Relaxed structures from a DFT study of CF3 adsorbed on bare Si(100), with buckled dimers (p(2×2))

They can include metastable forms and reference structures, such as a clean host or a free molecule. Learned potentials proposed many of the starting structures, and made any amorphous part.

A slab (CF3H16Si56, net moment 1 μB), relaxed in r2SCAN+rVV10 with the first 32 atoms held:
76
Lattice="10.8715 0 0 0 10.8715 0 0 0 26" pbc="T T F"
H 0.814 0.797 5.007
H 6.227 0.815 5
H 1.92 1.904 5.007
H 7.338 1.927 5
H 3.515 3.532 5.007
H 8.969 3.509 5
H 4.622 4.638 5.007
H 10.08 4.62 5
H 6.25 6.233 5.007
H 0.791 6.251 5
H 7.356 7.339 5.007
H 1.903 7.362 5
H 3.533 8.945 5
H 8.951 8.968 5.007
H 4.644 10.056 5
H 10.057 10.074 5.007
Si 0 0 5.929
Si 5.436 0 5.929
Si 2.718 2.718 5.929
Si 8.154 2.718 5.929
Si 0 5.436 5.929
Si 5.436 5.436 5.929
Si 2.718 8.154 5.929
Si 8.154 8.154 5.929
Si 4.077 1.359 7.287
Si 9.513 1.359 7.287
Si 1.359 4.077 7.287
Si 6.795 4.077 7.287
Si 4.077 6.795 7.287
Si 9.513 6.795 7.287
Si 1.359 9.513 7.287
Si 6.795 9.513 7.287
Si 8.143 0.012 8.645
Si 5.476 2.683 8.643
Si 10.827 2.763 8.643
Si 2.706 5.447 8.645
Si 8.174 5.416 8.64
Si 0.036 8.114 8.643
Si 5.397 8.193 8.641
Si 2.726 10.864 8.646
Si 1.335 1.383 9.907
Si 4.095 4.061 9.915
Si 6.785 6.805 9.891
Si 9.529 9.495 9.915
Si 6.818 1.351 10.09
Si 9.498 4.091 10.106
Si 1.367 6.772 10.09
Si 4.06 9.53 10.09
Si 0.003 0.001 11.239
Si 2.718 2.715 11.239
Si 5.472 5.418 11.221
Si 8.172 8.117 11.222
Si 5.43 0.017 11.484
Si 8.156 2.713 11.515
Si 0.006 5.433 11.515
Si 2.701 8.16 11.483
Si 4.162 6.736 12.697
Si 6.854 9.428 12.698
Si 9.673 1.367 12.777
Si 4.077 1.5 12.766
Si 1.352 3.917 12.777
Si 6.673 4.1 12.756
Si 9.49 6.917 12.757
Si 1.218 9.512 12.766
Si 2.024 0.694 13.505
Si 3.427 4.673 13.495
Si 8.916 10.163 13.495
Si 7.681 5.909 13.856
Si 5.999 7.59 13.889
Si 0.451 2.268 14.236
Si 5.026 3.144 14.194
Si 10.445 8.564 14.193
C 5.422 8.166 15.674
F 4.099 7.943 15.875
F 5.613 9.496 15.863
F 6.076 7.537 16.669

A slab (CF3H16Si56, net moment 1 μB), relaxed in r2SCAN+rVV10 with the first 32 atoms held:
76
Lattice="10.8715 0 0 0 10.8715 0 0 0 26" pbc="T T F"
H 0.814 0.797 5.007
H 6.227 0.815 5
H 1.92 1.904 5.007
H 7.338 1.927 5
H 3.515 3.532 5.007
H 8.969 3.509 5
H 4.622 4.638 5.007
H 10.08 4.62 5
H 6.25 6.233 5.007
H 0.791 6.251 5
H 7.356 7.339 5.007
H 1.903 7.362 5
H 3.533 8.945 5
H 8.951 8.968 5.007
H 4.644 10.056 5
H 10.057 10.074 5.007
Si 0 0 5.929
Si 5.436 0 5.929
Si 2.718 2.718 5.929
Si 8.154 2.718 5.929
Si 0 5.436 5.929
Si 5.436 5.436 5.929
Si 2.718 8.154 5.929
Si 8.154 8.154 5.929
Si 4.077 1.359 7.287
Si 9.513 1.359 7.287
Si 1.359 4.077 7.287
Si 6.795 4.077 7.287
Si 4.077 6.795 7.287
Si 9.513 6.795 7.287
Si 1.359 9.513 7.287
Si 6.795 9.513 7.287
Si 8.144 0.009 8.646
Si 5.476 2.683 8.645
Si 10.826 2.764 8.64
Si 2.71 5.446 8.646
Si 8.173 5.417 8.64
Si 0.035 8.113 8.645
Si 5.394 8.196 8.639
Si 2.726 10.864 8.647
Si 1.334 1.385 9.903
Si 4.1 4.067 9.921
Si 6.781 6.809 9.887
Si 9.523 9.489 9.921
Si 6.818 1.346 10.088
Si 9.498 4.092 10.104
Si 1.372 6.771 10.088
Si 4.06 9.53 10.093
Si 0.001 0.002 11.237
Si 2.716 2.717 11.237
Si 5.476 5.427 11.228
Si 8.163 8.114 11.229
Si 5.432 0.014 11.487
Si 8.155 2.709 11.509
Si 0.01 5.434 11.509
Si 2.704 8.158 11.487
Si 6.672 4.095 12.749
Si 4.169 6.744 12.719
Si 9.495 6.917 12.749
Si 6.846 9.421 12.719
Si 9.672 1.369 12.776
Si 4.076 1.502 12.762
Si 1.349 3.918 12.776
Si 1.216 9.513 12.762
Si 2.021 0.697 13.504
Si 3.429 4.67 13.488
Si 8.919 10.161 13.488
Si 7.734 5.856 13.893
Si 6.017 7.572 13.935
Si 0.447 2.271 14.236
Si 5.026 3.143 14.193
Si 10.446 8.564 14.193
F 5.625 7.964 15.445
C 8.289 5.299 15.579
F 7.589 4.467 16.341
F 9.15 5.976 16.329
